Relaxed structures: P63/mmc Ti2AlN(0001) on P31c Si3N4(10-10)

17 cells of Ti2AlN(0001) on 3 of Si3N4(10-10), with [5-4-10] along [1-210]; the film is strained by +2.4% and −2.3% in the plane and +0.0% along its normal. The learned potential PET-MAD placed the film on the substrate, for up to three pairs of terminations. DFT then relaxed up to 6 Å on each side of the interface, with the rest of the substrate held and the rest of the film rigid, and the same atoms of each slab alone.

The strained slab of P63/mmc Ti2AlN(0001) alone (34 Al, 34 N and 68 Ti atoms), relaxed in r2SCAN+rVV10:
136
Lattice="0 7.7442 0 -16.8408 0 0 0 0 25.6" pbc="T T F"
Ti -5.269 0.302 7.153
Ti -2.297 0.757 7.153
Ti -16.166 1.213 7.153
Ti -13.194 1.668 7.153
Ti -10.222 2.124 7.153
Ti -7.25 2.579 7.153
Ti -4.278 3.035 7.153
Ti -1.306 3.49 7.153
Ti -15.175 3.946 7.153
Ti -12.203 4.402 7.153
Ti -9.231 4.857 7.153
Ti -6.26 5.313 7.153
Ti -3.288 5.768 7.153
Ti -0.316 6.224 7.153
Ti -14.185 6.679 7.153
Ti -11.213 7.135 7.153
Ti -8.241 7.59 7.153
N -9.884 0.45 8.278
N -6.912 0.906 8.278
N -3.94 1.361 8.278
N -0.969 1.817 8.278
N -14.837 2.272 8.278
N -11.865 2.728 8.278
N -8.893 3.183 8.278
N -5.922 3.639 8.278
N -2.95 4.094 8.278
N -16.819 4.55 8.278
N -13.847 5.005 8.278
N -10.875 5.461 8.278
N -7.903 5.917 8.278
N -4.931 6.372 8.278
N -1.959 6.828 8.278
N -15.828 7.283 8.278
N -12.856 7.739 8.278
Ti -0.636 0.145 9.437
Ti -14.505 0.6 9.437
Ti -11.533 1.056 9.437
Ti -8.561 1.512 9.437
Ti -5.59 1.967 9.437
Ti -2.618 2.422 9.437
Ti -16.486 2.878 9.437
Ti -13.515 3.334 9.437
Ti -10.543 3.789 9.437
Ti -7.571 4.245 9.437
Ti -4.599 4.7 9.437
Ti -1.627 5.156 9.437
Ti -15.496 5.611 9.437
Ti -12.524 6.067 9.437
Ti -9.552 6.522 9.437
Ti -6.58 6.978 9.437
Ti -3.608 7.434 9.437
Al -5.231 0.294 11.682
Al -2.259 0.749 11.682
Al -16.128 1.204 11.682
Al -13.156 1.66 11.682
Al -10.184 2.116 11.682
Al -7.212 2.571 11.682
Al -4.24 3.027 11.682
Al -1.268 3.482 11.682
Al -15.137 3.938 11.682
Al -12.166 4.393 11.682
Al -9.194 4.849 11.682
Al -6.222 5.304 11.682
Al -3.25 5.76 11.682
Al -0.278 6.216 11.682
Al -14.147 6.671 11.682
Al -11.175 7.127 11.682
Al -8.203 7.582 11.682
Ti -0.622 0.146 13.888
Ti -14.491 0.602 13.888
Ti -11.519 1.058 13.888
Ti -8.547 1.513 13.888
Ti -5.575 1.969 13.888
Ti -2.603 2.424 13.888
Ti -16.472 2.88 13.888
Ti -13.501 3.335 13.888
Ti -10.529 3.791 13.888
Ti -7.557 4.246 13.888
Ti -4.585 4.702 13.888
Ti -1.613 5.157 13.888
Ti -15.482 5.613 13.888
Ti -12.51 6.068 13.888
Ti -9.538 6.524 13.888
Ti -6.566 6.979 13.888
Ti -3.594 7.435 13.888
N -9.874 0.452 15.051
N -6.902 0.907 15.051
N -3.93 1.363 15.051
N -0.959 1.818 15.051
N -14.828 2.274 15.051
N -11.856 2.73 15.051
N -8.884 3.185 15.051
N -5.912 3.64 15.051
N -2.94 4.096 15.051
N -16.809 4.552 15.051
N -13.837 5.007 15.051
N -10.865 5.463 15.051
N -7.893 5.918 15.051
N -4.921 6.374 15.051
N -1.949 6.829 15.051
N -15.818 7.285 15.051
N -12.846 7.74 15.051
Ti -5.257 0.303 16.219
Ti -2.285 0.759 16.219
Ti -16.154 1.214 16.219
Ti -13.182 1.67 16.219
Ti -10.21 2.125 16.219
Ti -7.239 2.581 16.219
Ti -4.267 3.036 16.219
Ti -1.295 3.492 16.219
Ti -15.164 3.947 16.219
Ti -12.192 4.403 16.219
Ti -9.22 4.858 16.219
Ti -6.248 5.314 16.219
Ti -3.276 5.77 16.219
Ti -0.304 6.225 16.219
Ti -14.173 6.681 16.219
Ti -11.201 7.136 16.219
Ti -8.229 7.592 16.219
Al -0.666 0.164 18.445
Al -14.534 0.62 18.445
Al -11.563 1.075 18.445
Al -8.591 1.531 18.445
Al -5.619 1.986 18.445
Al -2.647 2.442 18.445
Al -16.516 2.897 18.445
Al -13.544 3.353 18.445
Al -10.572 3.808 18.445
Al -7.6 4.264 18.445
Al -4.628 4.72 18.445
Al -1.656 5.175 18.445
Al -15.525 5.631 18.445
Al -12.553 6.086 18.445
Al -9.581 6.542 18.445
Al -6.609 6.997 18.445
Al -3.638 7.453 18.445

The interface (34 Al, 178 N, 108 Si and 68 Ti atoms), relaxed in r2SCAN+rVV10:
388
Lattice="0 7.7442 0 -16.8408 0 0 0 0 46.08" pbc="T T F"
Si -11.271 0.753 7.071
Si -5.657 0.753 7.071
Si -0.043 0.753 7.071
N -15.243 1.053 7.213
N -9.63 1.053 7.213
N -4.016 1.053 7.213
N -14.652 3.832 7.348
N -9.039 3.832 7.348
N -3.425 3.832 7.348
N -12.565 1.631 7.543
N -6.952 1.631 7.543
N -1.338 1.631 7.543
N -16.761 6.882 7.562
N -11.148 6.882 7.562
N -5.534 6.882 7.562
Si -14.201 2.337 7.695
Si -8.588 2.337 7.695
Si -2.974 2.337 7.695
N -13.89 6.314 7.919
N -8.276 6.314 7.919
N -2.663 6.314 7.919
Si -15.16 7.311 8.173
Si -9.547 7.311 8.173
Si -3.933 7.311 8.173
Si -14.182 4.718 8.663
Si -8.569 4.718 8.663
Si -2.955 4.718 8.663
Si -12.386 6.425 8.682
Si -6.773 6.425 8.682
Si -1.159 6.425 8.682
Si -12.435 1.581 9.361
Si -6.821 1.581 9.361
Si -1.208 1.581 9.361
N -12.495 4.861 9.358
N -6.881 4.861 9.358
N -1.267 4.861 9.358
N -13.948 2.305 9.512
N -8.334 2.305 9.512
N -2.721 2.305 9.512
N -15.256 7.73 9.843
N -9.642 7.73 9.843
N -4.028 7.73 9.843
N -16.674 2.429 9.85
N -11.06 2.429 9.85
N -5.447 2.429 9.85
N -12.379 7.704 9.856
N -6.766 7.704 9.856
N -1.152 7.704 9.856
N -15.373 4.974 9.976
N -9.76 4.974 9.976
N -4.146 4.974 9.976
Si -11.258 4.106 10.288
Si -5.645 4.106 10.288
Si -0.031 4.106 10.288
Si -15.241 1.611 10.374
Si -9.627 1.611 10.374
Si -4.014 1.611 10.374
Si -15.224 6.413 10.927
Si -9.611 6.413 10.927
Si -3.997 6.413 10.927
Si -12.399 7.4 11.529
Si -6.785 7.4 11.529
Si -1.172 7.4 11.529
N -16.618 6.506 11.948
N -13.823 6.502 11.925
N -11.004 6.506 11.948
N -8.209 6.502 11.925
N -5.39 6.506 11.948
N -2.595 6.502 11.925
N -11.543 3.872 12.02
N -5.929 3.872 12.02
N -0.316 3.872 12.02
N -15.311 1.687 12.095
N -9.697 1.687 12.095
N -4.083 1.687 12.095
N -12.504 1.158 12.401
N -6.89 1.158 12.401
N -1.277 1.158 12.401
Si -11.228 2.301 12.671
Si -5.615 2.301 12.671
Si -0.001 2.301 12.671
Si -11.228 5.221 13.055
Si -5.615 5.221 13.055
Si -0.001 5.221 13.055
Si -14.035 1.349 13.221
Si -8.422 1.349 13.221
Si -2.808 1.349 13.221
Si -14.035 6.173 13.605
Si -8.422 6.173 13.605
Si -2.808 6.173 13.605
N -15.311 5.03 13.875
N -9.697 5.03 13.875
N -4.083 5.03 13.875
N -12.504 5.559 14.18
N -6.89 5.559 14.18
N -1.277 5.559 14.18
N -14.35 0 14.256
N -8.736 0 14.256
N -3.123 0 14.256
N -13.816 2.628 14.378
N -8.203 2.628 14.378
N -2.589 2.628 14.378
N -16.623 2.664 14.357
N -11.01 2.664 14.357
N -5.396 2.664 14.357
Si -15.2 3.558 14.792
Si -9.587 3.558 14.792
Si -3.973 3.558 14.792
Si -12.394 2.557 15.37
Si -6.78 2.557 15.37
Si -1.166 2.557 15.37
Si -14.035 0.222 15.942
Si -8.422 0.222 15.942
Si -2.808 0.222 15.942
Si -12.394 5.501 15.913
Si -6.78 5.501 15.913
Si -1.166 5.501 15.913
N -12.504 1.028 16.186
N -6.89 1.028 16.186
N -1.277 1.028 16.186
N -15.197 3.872 16.491
N -12.39 3.872 16.491
N -9.584 3.872 16.491
N -6.777 3.872 16.491
N -3.97 3.872 16.491
N -1.163 3.872 16.491
N -16.623 6.324 16.512
N -13.816 6.324 16.47
N -11.01 6.324 16.512
N -8.203 6.324 16.47
N -5.396 6.324 16.512
N -2.589 6.324 16.47
N -15.311 1.028 16.796
N -9.697 1.028 16.796
N -4.083 1.028 16.796
Si -11.228 0.222 17.041
Si -5.615 0.222 17.041
Si -0.001 0.222 17.041
Si -15.2 5.501 17.069
Si -9.587 5.501 17.069
Si -3.973 5.501 17.069
Si -15.2 2.557 17.613
Si -9.587 2.557 17.613
Si -3.973 2.557 17.613
Si -12.394 3.558 18.191
Si -6.78 3.558 18.191
Si -1.166 3.558 18.191
N -16.623 2.628 18.604
N -11.01 2.628 18.604
N -5.396 2.628 18.604
N -13.816 2.664 18.625
N -8.203 2.664 18.625
N -2.589 2.664 18.625
N -11.543 0 18.727
N -5.929 0 18.727
N -0.316 0 18.727
N -15.311 5.559 18.802
N -9.697 5.559 18.802
N -4.083 5.559 18.802
N -12.504 5.03 19.107
N -6.89 5.03 19.107
N -1.277 5.03 19.107
Si -11.228 6.173 19.378
Si -5.615 6.173 19.378
Si -0.001 6.173 19.378
Si -11.228 1.349 19.762
Si -5.615 1.349 19.762
Si -0.001 1.349 19.762
Si -14.035 5.221 19.927
Si -8.422 5.221 19.927
Si -2.808 5.221 19.927
Si -14.035 2.301 20.311
Si -8.422 2.301 20.311
Si -2.808 2.301 20.311
N -15.311 1.158 20.582
N -9.697 1.158 20.582
N -4.083 1.158 20.582
N -12.529 1.64 20.874
N -6.896 1.669 20.857
N -1.274 1.697 20.872
N -14.339 3.877 20.982
N -8.726 3.891 20.983
N -3.134 3.896 20.975
N -16.61 6.55 21.068
N -13.816 6.482 21.111
N -11.007 6.496 21.056
N -8.177 6.5 21.064
N -5.387 6.507 21.064
N -2.573 6.523 21.058
Si -15.19 7.427 21.547
Si -9.58 7.384 21.463
Si -3.971 7.41 21.48
Si -12.379 6.412 22.088
Si -6.772 6.451 22.085
Si -1.163 6.5 22.065
Si -12.404 1.594 22.603
Si -6.763 1.678 22.582
Si -1.151 1.703 22.595
Si -8.429 4.121 22.69
Si -14.039 4.165 22.664
Si -2.826 4.187 22.668
N -1.294 4.997 22.898
N -12.502 4.922 22.979
N -6.924 4.986 23.015
N -3.938 0.026 23.149
N -11.024 2.489 23.059
N -8.205 2.451 23.081
N -2.577 2.521 23.106
N -5.422 2.617 23.101
N -9.592 7.657 23.142
N -6.718 0.04 23.175
N -1.096 0.07 23.19
N -13.789 2.495 23.189
N -16.619 2.569 23.178
N -12.406 7.7 23.211
N -15.176 0.019 23.278
Si -9.622 1.594 23.486
Si -4.02 1.706 23.523
N -15.29 5.001 23.56
Si -15.217 1.684 23.7
Si 0.001 4.235 23.743
N -9.704 4.83 23.689
N -4.033 4.998 23.675
Si -11.278 4.038 23.853
Si -5.62 4.197 23.907
Si -9.626 6.418 24.438
Si -3.922 6.593 24.474
Si -15.167 6.48 24.551
Si -12.435 7.25 24.923
Si -6.676 7.412 24.874
Si -1.006 7.579 24.913
N -9.674 1.656 25.163
N -4.125 1.791 25.198
N -15.153 2.023 25.414
N -11.908 3.5 25.443
N -0.342 4.186 25.409
N -8.246 6.841 25.445
N -11.004 6.483 25.452
N -5.275 6.716 25.509
N -2.574 7.131 25.517
N -12.54 1.07 25.627
N -1.122 1.441 25.645
N -5.978 3.926 25.577
N -13.816 6.451 25.62
N -16.5 6.815 25.616
N -6.904 1.197 25.681
Si -13.476 2.575 25.789
Si -16.727 2.647 25.902
Si -11.078 2.006 26.019
Si -5.583 2.299 25.966
Si -8.563 0.798 26.104
Si -2.825 1.199 26.086
Ti -0.145 4.888 27.329
Ti -10.97 6.064 27.51
Ti -16.057 0.017 27.572
Ti -6.103 4.114 27.622
Ti -13.98 5.517 27.553
Ti -5.108 6.864 27.605
Ti -12.901 0.644 27.715
Ti -8.148 6.445 27.742
Ti -15.047 2.801 27.835
Ti -2.292 7.219 27.848
Ti -7.021 1.47 27.946
Ti -1.201 2.245 27.931
Ti -12.093 3.362 27.861
Ti -9.07 3.678 27.866
Ti -3.133 4.477 27.855
Ti -10.045 1.046 28.133
Ti -4.153 1.849 28.106
N -15.668 6.103 28.678
N -14.674 1.076 28.802
N -12.691 6.614 28.761
N -0.82 0.543 28.867
N -10.681 4.361 28.924
N -7.751 4.774 28.902
N -4.784 5.192 28.875
N -1.817 5.587 28.884
N -6.755 7.463 28.912
N -16.686 3.37 28.989
N -13.728 3.89 28.973
N -9.704 7.02 28.981
N -3.796 0.119 29.057
N -11.774 1.657 29.068
N -8.696 2.075 29.126
N -5.801 2.51 29.143
N -2.789 2.913 29.098
Ti -15.356 4.513 30.013
Ti -12.356 4.983 30.034
Ti -6.41 5.804 30.037
Ti -0.444 6.654 29.983
Ti -14.354 7.178 29.964
Ti -16.311 1.648 30.067
Ti -13.412 2.179 30.105
Ti -1.439 4.002 30.104
Ti -9.402 5.384 30.109
Ti -3.477 6.218 30.135
Ti -11.403 7.612 30.089
Ti -8.373 0.338 30.178
Ti -5.445 0.74 30.163
Ti -2.419 1.199 30.176
Ti -10.417 2.678 30.187
Ti -7.412 3.149 30.172
Ti -4.462 3.565 30.169
Al -15.967 0.033 32.349
Al -12.995 0.488 32.349
Al -10.023 0.944 32.349
Al -7.051 1.399 32.349
Al -4.08 1.855 32.349
Al -1.108 2.31 32.349
Al -14.976 2.766 32.349
Al -12.005 3.221 32.349
Al -9.033 3.677 32.349
Al -6.061 4.133 32.349
Al -3.089 4.588 32.349
Al -0.117 5.044 32.349
Al -13.986 5.499 32.349
Al -11.014 5.955 32.349
Al -8.042 6.41 32.349
Al -5.07 6.866 32.349
Al -2.098 7.321 32.349
Ti -8.386 0.341 34.555
Ti -5.415 0.797 34.555
Ti -2.443 1.252 34.555
Ti -16.311 1.708 34.555
Ti -13.34 2.163 34.555
Ti -10.368 2.619 34.555
Ti -7.396 3.074 34.555
Ti -4.424 3.53 34.555
Ti -1.452 3.985 34.555
Ti -15.321 4.441 34.555
Ti -12.349 4.896 34.555
Ti -9.377 5.352 34.555
Ti -6.405 5.808 34.555
Ti -3.433 6.263 34.555
Ti -0.461 6.719 34.555
Ti -14.33 7.174 34.555
Ti -11.358 7.63 34.555
N -3.77 0.191 35.717
N -0.798 0.646 35.717
N -14.667 1.102 35.717
N -11.695 1.558 35.717
N -8.723 2.013 35.717
N -5.751 2.469 35.717
N -2.779 2.924 35.717
N -16.648 3.38 35.717
N -13.676 3.835 35.717
N -10.704 4.291 35.717
N -7.732 4.746 35.717
N -4.76 5.202 35.717
N -1.788 5.657 35.717
N -15.657 6.113 35.717
N -12.685 6.569 35.717
N -9.713 7.024 35.717
N -6.742 7.48 35.717
Ti -15.993 0.042 36.885
Ti -13.022 0.498 36.885
Ti -10.05 0.953 36.885
Ti -7.078 1.409 36.885
Ti -4.106 1.864 36.885
Ti -1.134 2.32 36.885
Ti -15.003 2.775 36.885
Ti -12.031 3.231 36.885
Ti -9.059 3.687 36.885
Ti -6.087 4.142 36.885
Ti -3.115 4.598 36.885
Ti -0.143 5.053 36.885
Ti -14.012 5.509 36.885
Ti -11.04 5.964 36.885
Ti -8.068 6.42 36.885
Ti -5.096 6.875 36.885
Ti -2.125 7.331 36.885
Al -8.43 0.359 39.112
Al -5.458 0.814 39.112
Al -2.486 1.27 39.112
Al -16.355 1.725 39.112
Al -13.383 2.181 39.112
Al -10.411 2.636 39.112
Al -7.439 3.092 39.112
Al -4.467 3.548 39.112
Al -1.495 4.003 39.112
Al -15.364 4.459 39.112
Al -12.392 4.914 39.112
Al -9.42 5.37 39.112
Al -6.449 5.825 39.112
Al -3.477 6.281 39.112
Al -0.505 6.736 39.112
Al -14.374 7.192 39.112
Al -11.402 7.647 39.112
